Relaxed point defects in GaAlAsP (I212121)

Each is one defect in a periodic cell, named by the atoms that it adds and removes. Nearby atoms may have rearranged, and its site needn't be the most stable one. Unless it was free, the lattice is the bulk crystal's, which may come from another functional.

One interstitial P atom (Al12As12Ga12P13, charge -3), loosely relaxed in r2SCAN+rVV10:
49
Lattice="8.3347 2.7773 5.5474 8.3347 -2.7773 -5.5474 0 11.1092 0" pbc="T T T"
As 8.257 1.418 -4.265
As 8.354 7.061 -4.212
P 5.898 4.481 -3.888
Ga 9.842 8.474 -2.962
Ga 6.864 0.004 -2.841
Ga 12.444 0.05 -2.757
Ga 9.727 2.726 -2.78
Ga 12.417 5.527 -2.825
Ga 4.201 8.323 -2.787
Ga 7.16 5.759 -2.539
As 14.018 4.021 -1.627
P 11.048 7.064 -1.608
P 5.575 1.415 -1.468
As 2.786 4.194 -1.469
As 8.377 9.766 -1.464
P 11.122 1.457 -1.347
P 5.587 7.029 -1.322
As 2.739 9.589 -1.272
As 13.794 9.673 -1.346
As 8.518 4.202 -1.243
Al 4.17 0.101 -0.081
Al 7 2.668 -0.052
Al 1.354 2.752 -0.112
Al 9.766 0.054 -0.003
Al 15.138 0.085 0.013
Al 4.167 5.615 -0.037
Al 14.987 5.669 0.023
Al 7.034 8.311 -0.005
Al 12.414 3 0.06
Al 10.11 5.568 0.092
Al 12.557 7.976 0.062
Al 1.299 8.179 0.054
P 12.518 5.531 0.271
P 2.827 1.529 1.258
As 5.586 4.112 1.294
P 8.483 6.914 1.271
As 11.141 9.648 1.345
As 5.532 9.715 1.323
P 8.246 1.247 1.392
P 13.779 1.447 1.364
P 2.73 6.861 1.375
As 10.843 3.868 1.779
Ga 7.138 5.481 2.57
Ga 12.648 5.627 2.638
Ga 9.605 8.37 2.765
Ga 6.892 11.061 2.795
Ga 9.425 2.491 2.978
P 8.233 4.115 4.191
P 8.216 9.683 4.187

One interstitial P atom (Al12As12Ga12P13, charge +2, atomic moments summing to 0.6 μB), relaxed in r2SCAN+rVV10:
49
Lattice="8.3347 2.7773 5.5474 8.3347 -2.7773 -5.5474 0 11.1092 0" pbc="T T T"
As 8.293 1.409 -4.168
As 8.357 6.999 -4.205
Ga 6.98 -0.127 -2.822
Ga 5.048 2.764 -2.77
Ga 9.764 2.791 -2.791
Ga 12.384 5.534 -2.826
Ga 6.944 5.662 -2.781
Ga 9.818 8.331 -2.796
Ga 12.382 0.041 -2.741
P 11.071 1.452 -1.356
As 8.326 4.193 -1.403
As 13.826 4.197 -1.375
As 2.493 4.331 -1.378
P 5.508 6.944 -1.433
P 11.09 6.917 -1.413
As 2.745 9.744 -1.404
As 8.37 9.658 -1.376
As 13.81 9.723 -1.383
P 5.856 1.234 -1.265
Al 4.085 0.16 -0.06
Al 15.312 5.624 -0.086
Al 9.693 0.073 -0.025
Al 15.193 0.054 0.002
Al 1.262 2.653 0.034
Al 12.491 2.739 0.044
Al 4.17 5.618 -0.018
Al 9.607 5.739 -0.047
Al 1.36 8.281 -0.034
Al 6.844 8.294 -0.032
Al 12.417 8.265 -0.033
Al 7.029 2.767 0.071
P 2.73 6.917 1.33
P 14.021 7.071 1.277
As 5.442 9.74 1.326
As 11.078 9.73 1.347
P 8.261 1.299 1.392
P 2.752 1.442 1.399
P 13.843 1.386 1.408
As 5.507 4.149 1.367
As 10.84 4.159 1.359
P 8.199 6.972 1.362
Ga 9.483 8.451 2.629
Ga 9.459 2.647 2.823
Ga 6.914 5.569 2.772
Ga 6.858 11.095 2.753
Ga 12.501 11.107 2.766
P 11.287 4.955 3.485
P 8.277 9.79 4.108
P 8.207 4.154 4.152

One interstitial As atom (Al12As13Ga12P12, charge +1), loosely relaxed in r2SCAN+rVV10:
49
Lattice="8.3347 2.7773 5.5474 8.3347 -2.7773 -5.5474 0 11.1092 0" pbc="T T T"
As 8.585 1.527 -4.249
As 8.375 6.94 -4.071
As 8.049 -0.676 -3.346
Ga 5.907 -0.064 -2.804
Ga 12.506 -0.028 -2.721
Ga 9.879 2.88 -2.744
Ga 6.906 5.546 -2.725
Ga 10.008 8.15 -2.692
Ga 4.069 8.181 -2.653
P 11.094 1.391 -1.449
As 2.8 4.222 -1.384
As 8.371 4.172 -1.35
P 5.586 6.95 -1.358
P 5.393 1.507 -1.278
As 13.946 4.087 -1.349
P 11.285 6.822 -1.302
As 2.752 9.711 -1.309
As 13.969 9.77 -1.271
As 8.691 9.566 -1.18
Al 12.364 2.746 -0.076
Al 1.526 2.691 -0.02
Al 7.017 2.688 0.02
Al 4.212 5.62 0.029
Al 9.745 5.624 0.041
Al 15.25 5.594 0.03
Al 6.965 8.273 0.02
Al 12.571 8.267 0.049
Al 9.857 0.136 0.104
Al 1.382 8.252 0.064
Al 4.142 11.149 0.091
Al 15.343 0.175 0.169
P 13.443 1.177 1.252
P 8.363 1.367 1.434
As 5.585 4.122 1.385
As 11.086 4.163 1.426
P 8.318 6.914 1.406
P 13.933 6.935 1.435
P 2.862 6.984 1.402
As 11.065 9.616 1.431
As 5.624 9.744 1.411
P 2.826 1.357 1.474
Ga 9.655 2.766 2.828
Ga 7.042 5.489 2.785
Ga 12.502 5.636 2.754
Ga 4.235 8.288 2.792
Ga 9.581 8.293 2.816
Ga 7.021 11.127 2.855
P 8.377 4.178 4.209
P 8.329 9.701 4.224

One interstitial As atom (Al12As13Ga12P12, charge +3), relaxed in r2SCAN+rVV10:
49
Lattice="8.3347 2.7773 5.5474 8.3347 -2.7773 -5.5474 0 11.1092 0" pbc="T T T"
As 8.438 1.529 -4.26
As 8.344 6.917 -4.182
Ga 6.994 0.166 -3.004
Ga 12.385 5.502 -2.765
Ga 6.91 5.551 -2.789
Ga 9.753 8.263 -2.778
Ga 12.452 0.035 -2.726
Ga 9.815 2.821 -2.727
P 5.566 1.361 -1.357
P 11.115 1.404 -1.367
As 2.841 4.17 -1.363
As 8.325 4.172 -1.37
As 13.913 4.183 -1.394
P 11.118 6.945 -1.394
P 5.583 6.967 -1.371
As 2.77 9.736 -1.363
As 8.32 9.735 -1.358
As 13.898 9.721 -1.381
As 5.644 9.791 -1.219
Al 15.312 0.039 -0.002
Al 9.73 0.123 0.028
Al 1.411 2.74 -0.025
Al 6.984 2.716 0.038
Al 12.515 2.728 -0.015
Al 4.195 5.617 0.041
Al 9.768 5.58 -0.013
Al 15.27 5.689 -0.043
Al 1.394 8.226 0.017
Al 12.532 8.235 -0.021
Al 4.001 0.196 0.148
Al 7.102 8.078 0.15
As 11.054 9.64 1.307
P 8.386 1.433 1.411
P 13.917 1.399 1.366
As 5.57 4.148 1.395
As 11.149 4.154 1.374
P 2.785 6.924 1.383
P 13.902 6.944 1.405
As 5.596 9.702 1.425
P 2.681 1.478 1.509
P 8.447 6.824 1.489
Ga 12.455 11.028 2.65
Ga 12.546 5.56 2.738
Ga 9.671 2.859 2.776
Ga 7.004 5.506 2.811
Ga 9.689 8.311 2.826
Ga 7.08 11.193 2.781
P 8.347 9.741 4.122
P 8.347 4.173 4.205

One interstitial As atom (Al12As13Ga12P12, charge -1), loosely relaxed in r2SCAN+rVV10:
49
Lattice="8.3347 2.7773 5.5474 8.3347 -2.7773 -5.5474 0 11.1092 0" pbc="T T T"
As 8.398 7.033 -4.195
As 8.24 1.387 -4.147
Ga 9.835 8.393 -2.851
Ga 6.828 -0.035 -2.777
Ga 9.741 2.752 -2.786
Ga 12.397 5.491 -2.784
Ga 7.044 5.704 -2.605
Ga 3.942 2.482 -2.453
As 13.923 4.101 -1.462
P 11.097 6.981 -1.482
As 13.827 9.768 -1.516
P 11.109 1.392 -1.424
P 5.529 6.983 -1.373
As 2.736 9.662 -1.365
As 8.342 9.709 -1.42
P 5.542 1.276 -1.295
As 2.663 4.178 -1.33
As 8.382 4.158 -1.324
Al 12.546 8.249 -0.068
Al 9.745 0.038 -0.038
Al 15.216 0.031 -0.041
Al 1.274 2.712 -0.001
Al 6.945 2.67 -0.019
Al 12.493 2.721 -0.007
Al 4.137 5.627 -0.036
Al 9.846 5.618 0.025
Al 15.25 5.631 -0.036
Al 1.318 8.21 -0.016
Al 6.963 8.262 -0.011
Al 4.124 11.102 0.042
As 12.971 6.022 1.018
P 14.627 7.68 0.967
P 8.264 1.271 1.349
P 2.771 1.451 1.312
As 5.566 4.18 1.269
P 8.367 6.912 1.332
As 11.16 9.686 1.315
P 13.857 1.363 1.369
P 2.726 6.901 1.367
As 5.513 9.635 1.381
As 10.943 3.946 1.462
Ga 4.101 2.848 2.666
Ga 7.006 5.522 2.68
Ga 9.678 8.332 2.676
Ga 12.533 11.101 2.747
Ga 9.495 2.603 2.817
Ga 6.941 11.042 2.752
P 8.27 4.136 4.134
P 8.347 9.655 4.064

One interstitial As atom (Al12As13Ga12P12, charge -3), loosely relaxed in r2SCAN+rVV10:
49
Lattice="8.3347 2.7773 5.5474 8.3347 -2.7773 -5.5474 0 11.1092 0" pbc="T T T"
As 8.4 1.394 -4.223
As 8.396 6.859 -4.163
Ga 6.885 0.093 -2.799
Ga 9.883 2.763 -2.848
Ga 6.849 5.551 -2.793
Ga 9.759 8.306 -2.778
Ga 12.388 -0.217 -2.707
Ga 12.44 5.622 -2.732
P 5.502 7.098 -1.629
P 5.462 1.449 -1.472
As 8.325 4.065 -1.464
P 11.131 1.318 -1.428
As 13.956 4.198 -1.397
P 11.016 6.922 -1.357
As 2.835 9.718 -1.441
As 8.346 9.787 -1.42
As 13.86 9.611 -1.25
As 3.192 4.421 -0.882
Al 6.82 8.392 -0.155
Al 12.612 2.616 -0.134
Al 1.547 2.795 -0.057
Al 15.389 -0.011 -0.026
Al 4.185 0.094 -0.044
Al 9.705 0.1 -0.002
Al 6.881 2.668 0.001
Al 9.535 5.593 -0.011
Al 15.282 5.641 0.045
Al 1.534 8.246 0.018
Al 12.383 8.167 0.115
Al 4.83 5.82 0.314
P 7.209 6.352 0.737
As 11.186 3.964 1.186
P 14.055 1.436 1.268
P 2.742 1.318 1.369
P 8.304 1.366 1.391
P 2.97 6.943 1.393
P 13.848 6.902 1.42
As 5.548 9.785 1.382
As 11.106 9.818 1.374
As 5.604 3.908 1.665
As 9.873 6.488 2.157
Ga 12.615 11.248 2.553
Ga 9.719 2.763 2.689
Ga 12.222 5.733 2.714
Ga 7.013 11.118 2.818
Ga 7.139 5.512 2.877
Ga 10.029 8.561 3.179
P 8.478 4.122 4.197
P 8.35 9.783 4.255

One interstitial As atom (Al12As13Ga12P12, charge +2, atomic moments summing to 0.6 μB), relaxed in r2SCAN+rVV10:
49
Lattice="8.3347 2.7773 5.5474 8.3347 -2.7773 -5.5474 0 11.1092 0" pbc="T T T"
As 8.544 1.514 -4.228
As 8.367 6.922 -4.081
As 8.114 -0.773 -3.494
Ga 5.998 0.016 -2.733
Ga 12.496 -0.022 -2.72
Ga 9.878 2.858 -2.695
Ga 6.902 5.535 -2.722
Ga 12.531 5.506 -2.749
Ga 9.975 8.144 -2.688
Ga 4.087 8.2 -2.669
P 11.122 1.38 -1.398
As 13.945 4.105 -1.35
As 2.799 4.242 -1.389
P 5.564 6.927 -1.366
As 8.37 4.174 -1.337
P 11.262 6.835 -1.293
As 2.764 9.711 -1.315
As 13.949 9.74 -1.304
P 5.398 1.54 -1.222
As 8.574 9.596 -1.218
Al 1.536 2.693 -0.061
Al 12.417 2.757 -0.044
Al 4.205 5.614 0.043
Al 15.243 5.619 0.005
Al 6.913 8.238 0.029
Al 9.809 0.138 0.085
Al 15.354 0.097 0.081
Al 7.028 2.719 0.061
Al 9.75 5.618 0.051
Al 1.396 8.247 0.063
Al 12.569 8.262 0.05
Al 4.134 11.137 0.105
P 13.584 1.212 1.305
P 8.358 1.372 1.446
As 5.577 4.134 1.406
As 11.104 4.158 1.437
P 8.325 6.929 1.398
P 13.932 6.932 1.437
P 2.836 6.955 1.413
As 11.066 9.64 1.395
As 5.605 9.729 1.422
P 2.808 1.367 1.478
Ga 9.668 2.762 2.825
Ga 7.037 5.514 2.782
Ga 12.506 5.636 2.762
Ga 9.586 8.32 2.802
Ga 7.026 11.111 2.843
P 8.374 4.181 4.187
P 8.34 9.711 4.221

One interstitial Ga atom (Al12As12Ga13P12, charge +3), relaxed in r2SCAN+rVV10:
49
Lattice="8.3347 2.7773 5.5474 8.3347 -2.7773 -5.5474 0 11.1092 0" pbc="T T T"
As 8.345 6.929 -4.191
As 8.348 1.357 -4.149
Ga 9.704 8.421 -2.85
Ga 6.884 -0.009 -2.766
Ga 12.427 0.003 -2.763
Ga 9.791 2.763 -2.787
Ga 4.226 8.34 -2.786
Ga 6.944 5.643 -2.698
Ga 4.238 2.786 -2.637
P 5.58 1.37 -1.37
P 11.097 1.379 -1.401
As 8.32 4.131 -1.404
As 13.905 4.14 -1.417
As 2.762 4.194 -1.368
P 11.111 6.949 -1.371
P 5.534 6.96 -1.392
As 2.803 9.722 -1.375
As 8.328 9.724 -1.355
As 13.921 9.747 -1.413
Al 4.166 0.077 0.002
Al 9.729 0.071 -0.002
Al 15.273 0.071 0.008
Al 12.508 2.601 -0.004
Al 1.413 2.716 0.01
Al 6.933 2.712 0.009
Al 4.174 5.631 -0.005
Al 9.611 5.62 -0.008
Ga 12.511 5.557 -0.002
Al 15.41 5.618 -0.006
Al 1.4 8.257 -0.021
Al 6.931 8.261 -0.011
Al 12.512 8.413 0.001
P 2.796 1.393 1.389
P 8.321 1.379 1.365
P 13.909 1.377 1.406
As 11.099 4.136 1.404
As 5.528 4.157 1.375
P 2.752 6.92 1.363
P 13.904 6.942 1.369
P 8.32 6.968 1.398
As 5.573 9.738 1.357
As 11.094 9.742 1.401
Ga 4.087 8.337 2.63
Ga 7.103 5.436 2.667
Ga 9.662 8.337 2.773
Ga 7.005 11.105 2.763
Ga 9.545 2.649 2.883
P 8.35 9.743 4.129
P 8.345 4.176 4.186

One interstitial Ga atom (Al12As12Ga13P12, charge +1), relaxed in r2SCAN+rVV10:
49
Lattice="8.3347 2.7773 5.5474 8.3347 -2.7773 -5.5474 0 11.1092 0" pbc="T T T"
As 8.33 1.364 -4.174
As 8.315 6.937 -4.161
Ga 6.922 -0.067 -2.781
Ga 12.394 0.022 -2.797
Ga 9.776 2.75 -2.79
Ga 12.431 5.518 -2.781
Ga 6.863 5.557 -2.773
Ga 9.793 8.315 -2.803
Ga 4.237 8.347 -2.746
Ga 4.355 2.6 -2.647
P 11.097 1.393 -1.386
As 8.285 4.111 -1.42
As 13.879 4.149 -1.375
P 5.559 6.947 -1.385
P 11.108 6.935 -1.44
As 2.771 9.707 -1.357
As 8.368 9.688 -1.378
As 13.891 9.785 -1.419
P 5.646 1.26 -1.302
As 2.773 4.146 -1.342
Al 9.664 5.557 -0.085
Al 12.535 8.316 -0.087
Al 9.705 0.078 -0.012
Al 15.283 0.07 0.004
Al 1.365 2.675 -0.001
Al 6.958 2.688 0.036
Al 12.516 2.676 -0.005
Al 4.18 5.639 -0.002
Al 15.242 5.588 0.03
Al 1.386 8.277 0.038
Al 6.946 8.269 -0.005
Al 4.157 11.127 0.043
P 2.772 1.382 1.375
P 8.334 1.37 1.406
P 13.891 1.369 1.394
As 11.101 4.099 1.393
As 5.537 4.154 1.359
P 2.763 6.919 1.384
P 8.303 6.922 1.395
P 13.872 6.926 1.409
As 5.554 9.688 1.406
As 11.1 9.757 1.4
Ga 11.101 6.928 1.539
Ga 9.638 2.738 2.81
Ga 6.974 5.527 2.782
Ga 6.964 11.131 2.763
Ga 9.489 8.46 2.883
P 8.323 4.156 4.155
P 8.225 9.808 4.257

One interstitial Ga atom (Al12As12Ga13P12, charge +2, atomic moments summing to 0.6 μB), loosely relaxed in r2SCAN+rVV10:
49
Lattice="8.3347 2.7773 5.5474 8.3347 -2.7773 -5.5474 0 11.1092 0" pbc="T T T"
As 8.326 1.367 -4.175
As 8.313 6.938 -4.156
Ga 6.913 -0.063 -2.79
Ga 12.395 0.026 -2.798
Ga 9.783 2.744 -2.794
Ga 12.439 5.51 -2.777
Ga 6.852 5.572 -2.772
Ga 9.777 8.325 -2.791
Ga 4.244 8.34 -2.737
Ga 4.364 2.599 -2.64
P 11.098 1.391 -1.383
As 8.269 4.097 -1.439
As 13.89 4.144 -1.389
As 2.772 4.151 -1.352
P 11.106 6.929 -1.416
P 5.567 6.954 -1.377
As 2.77 9.707 -1.368
As 8.357 9.698 -1.382
As 13.903 9.791 -1.428
P 5.642 1.262 -1.297
Al 9.643 5.541 -0.116
Al 12.551 8.323 -0.112
Al 9.708 0.064 -0.021
Al 15.278 0.074 0.018
Al 1.35 2.664 0
Al 6.96 2.683 0.044
Al 12.521 2.686 -0.021
Al 15.232 5.577 0.025
Al 4.191 5.65 0
Al 1.391 8.283 0.041
Al 6.96 8.275 -0.005
Al 4.153 11.119 0.043
P 2.771 1.379 1.378
P 8.354 1.367 1.404
P 13.873 1.372 1.394
As 11.105 4.134 1.389
As 5.542 4.155 1.358
P 2.764 6.92 1.384
P 8.338 6.924 1.401
P 13.845 6.927 1.409
As 5.558 9.683 1.407
As 11.098 9.72 1.412
Ga 11.097 6.929 1.566
Ga 9.636 2.749 2.813
Ga 6.987 5.514 2.779
Ga 6.971 11.129 2.753
Ga 9.477 8.471 2.902
P 8.317 4.148 4.156
P 8.22 9.812 4.268

One interstitial Al atom (Al13As12Ga12P12, charge +3), relaxed in r2SCAN+rVV10:
49
Lattice="8.3347 2.7773 5.5474 8.3347 -2.7773 -5.5474 0 11.1092 0" pbc="T T T"
As 8.332 6.933 -4.181
As 8.341 1.371 -4.136
Ga 6.871 0.005 -2.756
Ga 12.421 0.011 -2.756
Ga 9.782 2.779 -2.772
Ga 4.214 8.35 -2.774
Ga 9.693 8.418 -2.831
Ga 6.924 5.641 -2.698
Ga 4.213 2.792 -2.631
P 5.565 1.388 -1.363
P 11.091 1.392 -1.392
As 8.307 4.144 -1.393
As 2.752 4.203 -1.353
As 13.896 4.165 -1.391
P 5.525 6.968 -1.385
As 2.791 9.737 -1.368
As 13.915 9.761 -1.4
P 11.113 6.951 -1.347
As 8.318 9.736 -1.347
Al 4.155 0.089 0.012
Al 9.719 0.082 0.006
Al 15.269 0.085 0.02
Al 12.499 2.613 0.006
Al 1.403 2.723 0.026
Al 6.922 2.724 0.022
Al 4.167 5.643 0.006
Al 9.589 5.634 0.006
Al 12.491 5.569 0.016
Al 15.406 5.63 0.003
Al 1.398 8.271 -0.01
Al 6.921 8.272 -0.004
Al 12.502 8.432 0.007
P 2.784 1.397 1.406
P 8.311 1.388 1.375
P 13.897 1.389 1.416
As 5.521 4.17 1.386
As 11.083 4.151 1.403
P 2.748 6.932 1.379
P 13.877 6.941 1.363
P 8.301 6.979 1.413
As 5.562 9.749 1.367
As 11.081 9.752 1.412
Ga 4.085 8.35 2.646
Ga 7.076 5.456 2.696
Ga 9.651 8.344 2.785
Ga 6.996 11.117 2.774
Ga 9.543 2.67 2.878
P 8.345 9.756 4.142
P 8.337 4.188 4.195

As in place of one Al atom (Al31As33Ga32P32, charge +2), relaxed in r2SCAN+rVV10:
128
Lattice="0 -11.1092 -11.0948 0 11.1092 -11.0948 11.113 0 -11.0948" pbc="T T T"
Al 9.715 -0.085 -27.72
As 8.339 1.389 -26.353
P 5.56 -1.388 -26.349
Ga 9.774 -2.767 -24.969
Ga 6.897 -0.012 -24.97
Ga 9.793 2.774 -24.96
As 8.336 -1.388 -23.561
P 5.577 1.387 -23.579
As 8.344 4.167 -23.571
Al 9.703 -5.467 -22.238
Al 6.943 -2.847 -22.192
Al 4.186 0.051 -22.237
Al 9.731 0.071 -22.189
Al 6.969 2.708 -22.192
Al 9.732 5.62 -22.187
As 11.109 -6.932 -20.769
P 8.344 -4.176 -20.798
As 5.547 -1.379 -20.805
P 2.773 1.4 -20.806
P 8.342 1.388 -20.801
As 5.583 4.167 -20.806
P 8.34 6.942 -20.804
As 11.112 9.698 -20.809
Ga 9.633 -8.404 -19.382
Ga 7.003 -5.557 -19.421
Ga 4.104 -2.785 -19.421
Ga 9.665 -2.773 -19.422
Ga 1.399 -0.022 -19.396
Ga 7.016 0.002 -19.423
Ga 4.129 2.83 -19.395
Ga 9.667 2.778 -19.417
Ga 7.025 5.568 -19.402
Ga 9.651 8.321 -19.402
As 5.557 -9.719 -18.021
P 8.344 -6.941 -18.042
As 0.004 -4.166 -18.022
As 5.559 -4.165 -18.021
As 11.107 -4.176 -18.031
P 2.783 -1.384 -18.041
P 8.336 -1.39 -18.033
As 0.003 1.382 -17.994
As 5.552 1.38 -18.031
P 2.789 4.168 -18.007
P 8.337 4.162 -18.033
As 5.562 6.945 -18.018
P 8.336 9.718 -18.026
Al 4.168 -5.631 -16.651
Al 9.712 5.497 -16.654
Al 6.953 -8.274 -16.643
Al 9.73 -5.633 -16.637
Al 1.385 -2.709 -16.642
Al 6.949 -2.709 -16.645
Al 4.162 -0.067 -16.639
Al 9.731 -0.07 -16.649
Al 1.395 2.847 -16.62
Al 6.948 2.853 -16.643
Al 4.186 5.497 -16.624
Al 6.949 8.4 -16.637
P 5.559 -6.939 -15.252
As 2.791 -4.172 -15.258
As 8.338 -4.167 -15.269
P 5.558 -1.389 -15.26
P 11.111 -1.39 -15.251
As 2.782 1.386 -15.257
As 8.34 1.378 -15.258
P 0.003 4.166 -15.25
P 11.112 4.166 -15.277
As 2.78 6.943 -15.259
As 8.335 6.942 -15.259
P 0.005 -1.393 -15.249
P 5.562 4.16 -15.249
Ga 4.265 -8.393 -13.904
Ga 6.897 -5.559 -13.868
Ga 1.263 -5.522 -13.903
Ga 4.231 -2.769 -13.866
Ga 9.793 -2.787 -13.869
Ga 1.326 0.001 -13.866
Ga 6.876 0.001 -13.867
Ga 4.227 2.78 -13.865
Ga 9.766 2.828 -13.893
Ga 1.334 5.55 -13.866
Ga 6.876 5.562 -13.873
Ga 4.246 8.323 -13.877
As 2.8 -6.917 -12.512
P 5.556 -4.173 -12.493
P -0.001 -4.148 -12.482
As 2.783 -1.384 -12.477
As 8.344 -1.384 -12.487
P 0.004 1.387 -12.482
P 5.555 1.387 -12.486
As 2.779 4.164 -12.472
As 8.32 4.161 -12.472
P 0.002 6.938 -12.487
P 5.557 6.94 -12.479
As 2.782 9.7 -12.474
As 1.391 -8.383 -11.105
Al 1.393 -2.827 -11.095
Al 6.95 -2.846 -11.086
Al 4.169 0.072 -11.093
Al 1.39 2.707 -11.094
Al 6.927 2.704 -11.092
Al 4.167 5.619 -11.096
Al 1.39 8.243 -11.095
Al 4.203 -5.461 -11.039
Al 9.706 0.044 -11.045
P 2.788 -4.146 -9.707
As 0.004 -1.387 -9.713
As 5.559 -1.388 -9.717
P 2.78 1.387 -9.708
P 8.317 1.38 -9.706
As 0.003 4.164 -9.715
As 5.554 4.165 -9.714
P 2.779 6.938 -9.706
Ga 1.525 -5.521 -8.286
Ga 4.121 -2.767 -8.309
Ga 1.456 0.002 -8.323
Ga 6.998 -0.013 -8.307
Ga 4.105 2.773 -8.323
Ga 1.449 5.552 -8.323
P 2.778 -1.389 -6.938
As 0.001 1.386 -6.931
P 2.782 4.167 -6.942
Al 4.178 -0.081 -5.558
Al 1.391 2.846 -5.571
Al 1.402 -2.713 -5.549
As 2.778 1.386 -4.189
Ga 1.38 -0.028 -2.796
P 0 1.388 -1.387

P in place of one Al atom (Al31As32Ga32P33, charge +2), relaxed in r2SCAN+rVV10:
128
Lattice="0 -11.1092 -11.0948 0 11.1092 -11.0948 11.113 0 -11.0948" pbc="T T T"
Al 9.716 -0.082 -27.725
As 8.34 1.389 -26.355
P 5.564 -1.39 -26.35
Ga 9.779 -2.769 -24.968
Ga 6.896 -0.01 -24.97
Ga 9.794 2.774 -24.961
P 5.561 -4.165 -23.577
As 8.337 -1.389 -23.565
P 5.579 1.389 -23.578
As 8.346 4.169 -23.571
Al 9.718 -5.481 -22.234
Al 6.944 -2.843 -22.191
Al 4.169 0.071 -22.241
Al 9.732 0.07 -22.193
Al 6.97 2.709 -22.191
Al 9.732 5.622 -22.184
P 2.71 1.46 -20.87
P 8.35 -4.18 -20.801
As 5.54 -1.367 -20.812
P 8.344 1.387 -20.802
As 5.586 4.17 -20.81
P 8.339 6.944 -20.804
As 11.11 9.7 -20.812
Ga 9.642 -8.399 -19.394
Ga 7.004 -5.558 -19.422
Ga 4.103 -2.778 -19.424
Ga 9.668 -2.775 -19.422
Ga 1.397 -0.008 -19.411
Ga 7.012 0.006 -19.423
Ga 4.118 2.836 -19.414
Ga 9.664 2.781 -19.417
Ga 7.027 5.567 -19.402
Ga 9.654 8.322 -19.404
As 5.56 -9.719 -18.02
P 8.351 -6.941 -18.046
As 0.005 -4.165 -18.02
As 5.559 -4.162 -18.025
P 2.78 -1.373 -18.048
P 8.338 -1.386 -18.036
As 0.003 1.386 -17.998
As 5.543 1.389 -18.039
P 2.788 4.17 -18.012
P 8.339 4.165 -18.027
As 5.564 6.946 -18.022
P 8.336 9.718 -18.029
Al 6.954 -8.271 -16.643
Al 4.17 -5.629 -16.649
Al 9.731 -5.631 -16.638
Al 1.387 -2.707 -16.642
Al 6.95 -2.706 -16.646
Al 4.163 -0.064 -16.641
Al 9.731 -0.067 -16.646
Al 1.396 2.848 -16.623
Al 6.951 2.851 -16.641
Al 4.186 5.497 -16.629
Al 9.714 5.499 -16.649
Al 6.951 8.399 -16.64
As 2.786 -4.181 -15.251
As 8.339 -4.164 -15.265
P 0.003 -1.392 -15.252
P 5.56 -1.387 -15.257
As 2.782 1.387 -15.256
P 5.562 4.162 -15.253
As 2.782 6.944 -15.263
As 8.334 6.944 -15.257
P 5.552 -6.943 -15.245
As 8.356 1.388 -15.247
P 0.005 4.167 -15.25
Ga 4.255 -8.393 -13.89
Ga 6.893 -5.559 -13.867
Ga 1.265 -5.535 -13.887
Ga 4.23 -2.771 -13.866
Ga 9.795 -2.781 -13.866
Ga 1.326 -0.001 -13.867
Ga 6.882 0.006 -13.867
Ga 4.23 2.782 -13.866
Ga 9.784 2.836 -13.87
Ga 1.335 5.554 -13.867
Ga 6.877 5.56 -13.874
Ga 4.246 8.323 -13.879
As 2.743 -6.98 -12.455
P 5.549 -4.177 -12.489
P 0 -4.15 -12.478
As 2.785 -1.382 -12.474
As 8.353 -1.372 -12.482
P 0.006 1.388 -12.484
P 5.554 1.387 -12.485
As 2.78 4.165 -12.474
As 8.319 4.166 -12.468
P 0.002 6.939 -12.485
As 2.785 9.7 -12.474
P 0.073 -9.656 -12.418
P 1.392 -8.39 -11.101
Al 1.395 -2.828 -11.094
Al 6.951 -2.844 -11.088
Al 4.171 0.072 -11.088
Al 1.391 2.707 -11.094
Al 6.929 2.704 -11.092
Al 4.169 5.622 -11.1
Al 1.391 8.245 -11.096
Al 4.19 -5.477 -11.044
Al 9.726 0.064 -11.049
As 0.049 -6.99 -9.73
P 2.789 -4.15 -9.709
As 0.004 -1.384 -9.714
As 5.561 -1.39 -9.714
P 2.78 1.389 -9.706
P 8.321 1.38 -9.708
As 0.004 4.163 -9.714
As 5.553 4.165 -9.716
P 2.782 6.939 -9.708
Ga 1.521 -5.534 -8.302
Ga 4.118 -2.768 -8.311
Ga 1.459 0.001 -8.321
Ga 7.001 -0.01 -8.309
Ga 4.107 2.772 -8.322
Ga 1.45 5.556 -8.324
As 0 -4.182 -6.941
P 2.781 -1.388 -6.935
As 0.001 1.388 -6.934
P 2.782 4.169 -6.944
Al 4.182 -0.08 -5.556
Al 1.392 2.848 -5.571
Al 1.401 -2.709 -5.547
As 2.781 1.388 -4.19
P 0.002 4.166 -4.179
P 0.004 -1.377 -4.147
Ga 1.388 -0.011 -2.782
